Relaxed surfaces of Hf5VSi4 (P4/m)

Miller indices refer to the conventional cell with roughly a = 6.8 Å, c = 3.7 Å. A slab's termination, or an adsorbate's site, needn't be the most stable one. Unless it was free, the lattice is the bulk crystal's, which may come from another functional.

A (100) slab (40 Hf, 32 Si and 8 V atoms), relaxed in r2SCAN:
80
Lattice="7.409 0 0 0 13.6561 0 0 0 28.6561" pbc="T T F"
Hf 0 13.595 7.579
Hf 3.704 13.595 7.579
Si 0 2.536 8.367
Si 3.704 2.536 8.367
Si 0 9.533 8.46
Si 3.704 9.533 8.46
Hf 1.852 11.38 8.751
Hf 5.557 11.38 8.751
Hf 1.852 4.328 8.943
Hf 5.557 4.328 8.943
Hf 1.852 8.109 9.7
Hf 5.557 8.109 9.7
Hf 1.852 1.159 9.757
Hf 5.557 1.159 9.757
Si 0 5.947 9.975
Si 3.704 5.947 9.975
Si 0 12.767 10.082
Si 3.704 12.767 10.082
V 0 3.396 10.943
V 3.704 3.396 10.943
V 0 10.258 10.992
V 3.704 10.258 10.992
Si 0 7.709 11.686
Si 3.704 7.709 11.686
Si 0 0.858 11.778
Si 3.704 0.858 11.778
Hf 1.852 5.624 12.038
Hf 5.557 5.624 12.038
Hf 1.852 12.424 12.088
Hf 5.557 12.424 12.088
Hf 1.852 2.239 13.134
Hf 5.557 2.239 13.134
Hf 1.852 9.084 13.087
Hf 5.557 9.084 13.087
Si 0 4.255 13.445
Si 3.704 4.255 13.445
Si 0 11.091 13.479
Si 3.704 11.091 13.479
Hf 0 6.824 14.281
Hf 3.704 6.824 14.281
Hf 0 0.004 14.375
Hf 3.704 0.004 14.375
Si 0 2.573 15.211
Si 3.704 2.573 15.211
Si 0 9.393 15.177
Si 3.704 9.393 15.177
Hf 1.852 4.589 15.522
Hf 5.557 4.589 15.522
Hf 1.852 11.4 15.569
Hf 5.557 11.4 15.569
Hf 1.852 1.204 16.618
Hf 5.557 1.204 16.618
Hf 1.852 8.061 16.568
Hf 5.557 8.061 16.568
Si 0 5.97 16.878
Si 3.704 5.97 16.878
Si 0 12.775 16.97
Si 3.704 12.775 16.97
V 0 3.432 17.713
V 3.704 3.432 17.713
V 0 10.226 17.664
V 3.704 10.226 17.664
Si 0 7.717 18.575
Si 3.704 7.717 18.575
Si 0 0.881 18.681
Si 3.704 0.881 18.681
Hf 1.852 5.669 18.899
Hf 5.557 5.669 18.899
Hf 1.852 12.375 18.956
Hf 5.557 12.375 18.956
Hf 1.852 2.5 19.713
Hf 5.557 2.5 19.713
Hf 1.852 9.104 19.905
Hf 5.557 9.104 19.905
Si 0 10.951 20.196
Si 3.704 10.951 20.196
Si 0 4.292 20.289
Si 3.704 4.292 20.289
Hf 0 6.889 21.077
Hf 3.704 6.889 21.077

A (100) slab (20 Hf, 16 Si and 4 V atoms, net moment 1.4 μB), relaxed in r2SCAN with the first 14 atoms held:
40
Lattice="7.409 0 0 -3.7045 6.828 0 0 0 27.7808" pbc="T T F"
Si 0 0.875 11.755
Si 3.704 0.875 11.755
Hf -1.852 5.611 12.071
Hf 1.852 5.611 12.071
Hf 1.852 2.257 13.111
Hf 5.557 2.257 13.111
Si 0 4.255 13.453
Si 3.704 4.255 13.453
Hf 0 0 14.328
Hf 3.704 0 14.328
Si 0 2.573 15.203
Si 3.704 2.573 15.203
Hf -1.852 4.571 15.545
Hf 1.852 4.571 15.545
Hf 0 0.028 7.566
Hf 3.704 0.022 7.568
Si 0 2.631 8.361
Si 3.704 2.615 8.358
Hf -1.862 4.553 8.728
Hf 1.862 4.553 8.728
Hf 1.85 1.221 9.737
Hf 5.559 1.221 9.737
Si 0 5.957 10.044
Si 3.704 5.963 10.047
V 0 3.42 10.943
V 3.704 3.423 10.938
Hf 1.852 1.206 16.589
Hf 5.557 1.206 16.589
Si 0 5.952 16.926
Si 3.704 5.951 16.925
V 0 3.407 17.669
V 3.704 3.407 17.669
Si 0 0.883 18.63
Si 3.704 0.884 18.63
Hf -1.853 5.593 18.917
Hf 1.853 5.593 18.917
Hf 1.852 2.45 19.706
Hf 5.557 2.45 19.706
Si 0 4.203 20.191
Si 3.704 4.202 20.191

A (210) slab (40 Hf, 32 Si and 8 V atoms), relaxed in r2SCAN with the first 32 atoms held:
80
Lattice="7.409 0 0 -3.7045 15.2679 0 0 0 26.6956" pbc="T T F"
Hf 1.852 4.633 11.177
Hf 5.557 4.633 11.177
Si 0 2.693 11.765
Si 3.704 2.693 11.765
Si 0 6.475 11.772
Si 3.704 6.475 11.772
Hf 0 0 12.133
Hf 3.704 0 12.133
Si 0 8.793 12.493
Si 3.704 8.793 12.493
Si 0 12.575 12.501
Si 3.704 12.575 12.501
Hf -1.852 10.635 13.088
Hf 1.852 10.635 13.088
Hf 1.852 2.098 13.607
Hf 5.557 2.098 13.607
V 0 4.58 13.66
V 3.704 4.58 13.66
Hf 1.852 7.063 13.712
Hf 5.557 7.063 13.712
Hf -1.852 13.794 14.231
Hf 1.852 13.794 14.231
Si 0 0.368 14.826
Si 3.704 0.368 14.826
Si 0 11.854 14.819
Si 3.704 11.854 14.819
Hf 0 9.161 15.186
Hf 3.704 9.161 15.186
Si 0 2.686 15.547
Si 3.704 2.686 15.547
Si 0 6.468 15.554
Si 3.704 6.468 15.554
Hf -1.852 14.463 7.587
Hf 1.852 14.463 7.587
V 0 1.491 7.746
V 3.704 1.491 7.746
Hf 1.852 3.79 7.685
Hf 5.557 3.79 7.685
Hf -1.852 10.685 8.425
Hf 1.852 10.685 8.425
Si 0 12.615 8.597
Si 3.704 12.615 8.597
Si 0 8.836 8.703
Si 3.704 8.836 8.703
Hf 0 6.082 8.964
Hf 3.704 6.082 8.964
Si 0 3.448 9.485
Si 3.704 3.448 9.485
Si 0 14.874 9.471
Si 3.704 14.874 9.471
Hf 1.852 1.469 10.064
Hf 5.557 1.469 10.064
Hf -1.852 8.185 10.545
Hf 1.852 8.185 10.545
V 0 10.712 10.621
V 3.704 10.712 10.621
Hf -1.852 13.178 10.643
Hf 1.852 13.178 10.643
Hf 1.852 4.521 16.136
Hf 5.557 4.521 16.136
V 0 13.757 16.629
V 3.704 13.757 16.629
Hf -1.852 11.236 16.707
Hf 1.852 11.236 16.707
Hf 1.852 0.988 16.772
Hf 5.557 0.988 16.772
Hf -1.852 7.693 17.28
Hf 1.852 7.693 17.28
Si 0 5.708 17.87
Si 3.704 5.708 17.87
Si 0 9.581 17.903
Si 3.704 9.581 17.903
Hf 0 3.037 18.194
Hf 3.704 3.037 18.194
Si 0 0.316 18.619
Si 3.704 0.316 18.619
Si 0 11.869 18.636
Si 3.704 11.869 18.636
Hf -1.852 13.706 18.887
Hf 1.852 13.706 18.887

A (110) slab (30 Hf, 24 Si and 6 V atoms, net moment 0.1 μB), relaxed in r2SCAN with the first 24 atoms held:
60
Lattice="7.409 0 0 0 9.6563 0 0 0 29.4844" pbc="T T F"
Si 0 2.438 12.328
Si 3.704 2.438 12.328
Hf 1.852 7.2 12.793
Hf 5.557 7.2 12.793
Hf 0 0 13.529
Hf 3.704 0 13.529
V 0 4.828 13.529
V 3.704 4.828 13.529
Hf 1.852 2.457 14.264
Hf 5.557 2.457 14.264
Si 0 7.218 14.729
Si 3.704 7.218 14.729
Si 0 3.628 15.918
Si 3.704 3.628 15.918
Hf 1.852 5.563 15.9
Hf 5.557 5.563 15.9
Si 0 1.201 15.967
Si 3.704 1.201 15.967
Hf 1.852 8.921 15.985
Hf 5.557 8.921 15.985
Si 0 7.267 17.156
Si 3.704 7.267 17.156
Hf 1.852 2.372 17.622
Hf 5.557 2.372 17.622
Si 3.704 7.345 7.588
Hf 1.81 2.22 8.087
Hf 5.599 2.22 8.087
Hf 0 4.79 8.602
Hf 3.704 4.83 8.553
V 3.704 9.652 8.783
V 0 0.05 8.889
Hf 1.829 7.28 9.445
Hf 5.58 7.28 9.445
Si 3.704 2.424 9.883
Si 0 2.451 9.924
Hf 1.848 0.745 11.089
Hf 5.561 0.745 11.089
Hf 1.849 4.096 11.115
Hf 5.56 4.096 11.115
Si 0 6.007 11.089
Si 3.704 6.007 11.084
Si 0 8.429 11.128
Si 3.704 8.437 11.098
Hf 3.704 4.825 18.326
V 0 9.648 18.32
V 3.704 9.649 18.287
Hf 0 4.821 18.369
Hf 1.834 7.267 19.164
Hf 5.575 7.267 19.164
Si 3.704 2.357 19.513
Si 0 2.369 19.699
Hf 1.905 0.656 20.621
Hf 5.504 0.656 20.621
Hf 1.921 4.082 20.747
Hf 5.488 4.082 20.747
Si 3.704 8.439 20.694
Si 0 6.016 20.85
Si 3.704 6.048 20.782
Si 0 8.466 20.789
Si 3.704 2.339 21.879

A (111) slab (40 Hf, 32 Si and 8 V atoms), relaxed in r2SCAN:
80
Lattice="9.6563 0 0 0 12.1712 0 0 0 26.7858" pbc="T T F"
Si 1.296 4.3 7.523
Si 3.594 4.183 7.577
Hf 2.457 6.65 8.102
Si 2.379 9.401 8.144
Hf 7.177 0.583 8.16
Si 7.186 3.273 8.199
Hf 9.637 2.316 8.902
Hf 5.504 5.258 9.029
Hf 8.95 5.29 8.978
Hf 4.819 8.483 9.012
Hf 4.09 11.412 9.042
V 4.87 2.324 9.104
Hf 0.651 11.303 9.098
V 0.103 8.415 9.173
Si 7.283 7.432 9.467
Si 2.413 1.291 9.561
Hf 7.314 10.127 10.026
Hf 2.48 3.979 10.094
Si 6.03 0.374 10.504
Si 8.461 0.397 10.492
Si 1.23 6.431 10.474
Si 3.658 6.463 10.492
Hf 7.203 2.836 10.916
Hf 2.383 8.926 10.913
Si 7.213 5.514 11.156
Si 2.377 11.598 11.18
Hf 0.743 1.463 11.945
Hf 4.061 1.51 11.9
V 4.822 4.524 11.922
Hf 5.583 7.557 11.927
Hf 8.912 7.601 11.863
Hf 4.825 10.598 11.92
V 9.653 10.602 11.904
Hf 9.655 4.539 11.954
Si 7.275 9.662 12.643
Si 2.43 3.562 12.693
Hf 7.298 0.144 12.967
Hf 2.478 6.221 12.974
Si 6.02 2.613 13.377
Si 8.455 2.585 13.412
Si 1.201 8.69 13.374
Si 3.636 8.662 13.409
Hf 7.178 5.054 13.811
Hf 2.358 11.132 13.819
Si 2.381 1.614 14.143
Si 7.227 7.714 14.093
Hf 0.002 6.736 14.831
Hf 8.914 9.812 14.841
V 0.003 0.674 14.882
Hf 4.831 0.678 14.866
Hf 0.744 3.675 14.923
Hf 4.073 3.719 14.859
V 4.834 6.752 14.864
Hf 5.596 9.765 14.885
Si 2.443 5.762 15.63
Si 7.28 11.849 15.606
Hf 7.273 2.35 15.873
Hf 2.454 8.439 15.87
Si 5.998 4.812 16.294
Si 8.426 4.844 16.312
Si 1.195 10.879 16.293
Si 3.626 10.901 16.282
Hf 7.176 7.296 16.691
Hf 2.343 1.149 16.76
Si 7.243 9.985 17.225
Si 2.374 3.843 17.318
V 9.553 2.86 17.612
V 4.786 8.952 17.682
Hf 5.566 12.034 17.743
Hf 9.005 12.143 17.688
Hf 4.837 2.792 17.774
Hf 0.706 5.985 17.808
Hf 4.152 6.017 17.757
Hf 0.019 8.96 17.884
Si 7.277 1.874 18.642
Si 2.471 8.003 18.587
Hf 2.479 10.693 18.625
Hf 7.2 4.625 18.683
Si 6.062 7.092 19.209
Si 8.361 6.975 19.263

A (120) slab (40 Hf, 32 Si and 8 V atoms), relaxed in r2SCAN with the first 32 atoms held:
80
Lattice="7.409 0 0 -3.7045 15.2679 0 0 0 26.8031" pbc="T T F"
Hf -1.852 12.135 11.123
Hf 1.852 12.135 11.123
Si 0 10.304 11.753
Si 3.704 10.304 11.753
Si 0 14.148 11.776
Si 3.704 14.148 11.776
V 0 1.527 12.16
V 3.704 1.527 12.16
Si 0 4.174 12.543
Si 3.704 4.174 12.543
Si 0 8.017 12.566
Si 3.704 8.017 12.566
Hf 1.852 6.186 13.196
Hf 5.557 6.186 13.196
Hf -1.852 14.777 13.607
Hf 1.852 14.777 13.607
Hf 0 12.214 13.686
Hf 3.704 12.214 13.686
Hf -1.852 9.651 13.766
Hf 1.852 9.651 13.766
Hf 1.852 2.974 14.177
Hf 5.557 2.974 14.177
Si 0 1.144 14.806
Si 3.704 1.144 14.806
Si 0 4.987 14.83
Si 3.704 4.987 14.83
V 0 7.634 15.213
V 3.704 7.634 15.213
Si 0 10.281 15.596
Si 3.704 10.281 15.596
Si 0 14.124 15.62
Si 3.704 14.124 15.62
Hf 0 15.2 7.515
Hf 3.705 15.2 7.515
Hf 1.852 2.407 7.61
Hf 5.557 2.407 7.61
Hf -1.852 12.616 7.827
Hf 1.852 12.616 7.827
Hf 1.852 6.161 8.245
Hf 5.557 6.161 8.245
Si 0 8.075 8.584
Si 3.705 8.075 8.584
Si 0 4.174 8.656
Si 3.705 4.174 8.656
V 0 10.755 9.18
V 3.704 10.755 9.18
Si 0 1.85 9.48
Si 3.705 1.85 9.48
Si 0 13.384 9.483
Si 3.704 13.384 9.483
Hf 1.852 0.056 10.116
Hf 5.557 0.056 10.116
Hf -1.852 8.66 10.494
Hf 1.852 8.66 10.494
Hf 0 6.096 10.614
Hf 3.705 6.096 10.614
Hf 1.852 3.499 10.708
Hf 5.557 3.499 10.708
Hf -1.852 12.281 16.262
Hf 1.852 12.281 16.262
Hf 0 3.053 16.719
Hf 3.705 3.053 16.719
Hf 1.852 5.633 16.73
Hf 5.557 5.633 16.73
Hf 1.852 0.509 16.864
Hf 5.557 0.509 16.864
Hf -1.852 9.077 17.273
Hf 1.852 9.077 17.273
Si 0 7.248 17.838
Si 3.704 7.248 17.838
Si 0 11.056 17.907
Si 3.704 11.056 17.907
V 0 13.771 18.105
V 3.705 13.771 18.105
Si 0 4.984 18.724
Si 3.705 4.984 18.724
Si 0 1.129 18.781
Si 3.704 1.129 18.781
Hf 1.852 3.087 19.121
Hf 5.557 3.087 19.121

A (001) slab (30 Hf, 24 Si and 6 V atoms), relaxed in r2SCAN with the first 20 atoms held:
60
Lattice="9.6563 0 0 0 9.6563 0 0 0 24.2612" pbc="T T F"
Hf 0 0 11.204
V 4.828 0 11.204
Si 7.218 1.201 11.204
Si 1.201 2.438 11.204
Si 3.628 2.39 11.204
Si 7.267 3.628 11.204
V 0 4.828 11.204
Hf 4.828 4.828 11.204
Si 2.39 6.029 11.204
Si 8.456 7.218 11.204
Si 6.029 7.267 11.204
Si 2.438 8.456 11.204
Hf 2.457 0.735 13.057
Hf 5.563 2.372 13.057
Hf 8.921 2.457 13.057
Hf 2.372 4.093 13.057
Hf 7.285 5.563 13.057
Hf 0.735 7.2 13.057
Hf 4.093 7.285 13.057
Hf 7.2 8.921 13.057
Hf 0 0 7.428
Hf 4.828 4.828 7.428
Si 7.218 1.238 7.452
Si 1.238 2.438 7.452
Si 3.59 2.39 7.452
Si 7.266 3.59 7.452
Si 2.39 6.066 7.452
Si 8.418 7.218 7.452
Si 6.066 7.266 7.452
Si 2.438 8.418 7.452
V 4.828 0 7.777
V 0 4.828 7.777
Hf 2.446 0.72 9.347
Hf 5.548 2.382 9.347
Hf 8.936 2.446 9.347
Hf 2.382 4.108 9.347
Hf 7.274 5.548 9.347
Hf 0.72 7.211 9.347
Hf 4.108 7.274 9.347
Hf 7.211 8.936 9.347
Hf 0 0 14.853
V 4.828 0 14.895
Si 7.216 1.201 14.903
Si 1.201 2.44 14.903
Si 3.627 2.388 14.903
Si 7.269 3.627 14.903
V 0 4.828 14.895
Hf 4.828 4.828 14.853
Si 2.388 6.029 14.903
Si 8.455 7.216 14.903
Si 6.029 7.269 14.903
Si 2.44 8.455 14.903
Hf 2.483 0.745 16.669
Hf 5.574 2.345 16.669
Hf 8.911 2.483 16.669
Hf 2.345 4.083 16.669
Hf 7.311 5.574 16.669
Hf 0.745 7.173 16.669
Hf 4.083 7.311 16.669
Hf 7.173 8.911 16.669

A (101) slab (40 Hf, 32 Si and 8 V atoms), relaxed in r2SCAN with the first 30 atoms held:
80
Lattice="7.7682 0 0 0 13.6561 0 0 0 27.8452" pbc="T T F"
Si 3.74 5.953 11.558
Si 3.74 12.781 11.558
Hf 0.187 2.257 11.738
Hf 0.187 9.085 11.738
Hf 1.101 5.611 12.233
Hf 1.101 12.439 12.233
Si 5.232 2.573 12.368
Si 5.232 9.401 12.368
Hf 6.002 0 12.785
Hf 6.002 6.828 12.785
Si 6.771 4.255 13.203
Si 6.771 11.083 13.203
Hf 3.135 1.217 13.337
Hf 3.135 8.045 13.337
Hf 4.049 4.571 13.833
Hf 4.049 11.399 13.833
Si 0.495 0.875 14.012
Si 0.495 7.703 14.012
V 1.234 3.414 14.413
V 1.234 10.242 14.413
Si 1.973 5.953 14.814
Si 1.973 12.781 14.814
Hf 6.188 2.257 14.994
Hf 6.188 9.085 14.994
Hf 7.102 5.611 15.49
Hf 7.102 12.439 15.49
Si 3.466 2.573 15.624
Si 3.466 9.401 15.624
Hf 4.235 0 16.041
Hf 4.235 6.828 16.041
Si 3.974 0.826 7.542
Si 3.974 7.654 7.542
V 4.628 3.369 8.206
Si 5.469 5.953 8.184
V 4.628 10.197 8.206
Si 5.469 12.781 8.184
Hf 2.046 2.232 8.606
Hf 2.046 9.06 8.606
Si 7.06 2.543 9.034
Hf 2.91 5.625 9.028
Si 7.06 9.371 9.034
Hf 2.91 12.453 9.028
Hf 7.722 6.825 9.458
Hf 7.722 13.653 9.458
Si 0.767 4.255 9.885
Si 0.767 11.083 9.885
Hf 4.924 1.204 10.119
Hf 4.924 8.032 10.119
Hf 5.813 4.595 10.55
Hf 5.813 11.423 10.55
Si 2.229 0.844 10.774
Si 2.229 7.672 10.774
V 3.006 3.408 11.143
V 3.006 10.236 11.143
Si 5.007 4.246 16.459
Si 5.007 11.074 16.459
Hf 1.377 1.255 16.603
Hf 1.377 8.083 16.603
Hf 2.274 4.555 17.082
Hf 2.274 11.383 17.082
Si 6.487 0.879 17.23
Si 6.487 7.707 17.23
V 7.275 3.419 17.648
V 7.275 10.247 17.648
Si 0.253 6.004 17.979
Si 0.253 12.832 17.979
Hf 4.449 2.269 18.28
Hf 4.449 9.097 18.28
Hf 5.382 5.57 18.715
Hf 5.382 12.398 18.715
Si 1.72 2.561 18.985
Si 1.72 9.389 18.985
Hf 2.496 6.816 19.302
Hf 2.496 13.644 19.302
Hf 7.31 1.13 19.694
Hf 7.31 7.958 19.694
Si 3.19 4.298 19.756
Si 3.19 11.126 19.756
Hf 0.44 4.631 20.082
Hf 0.44 11.459 20.082
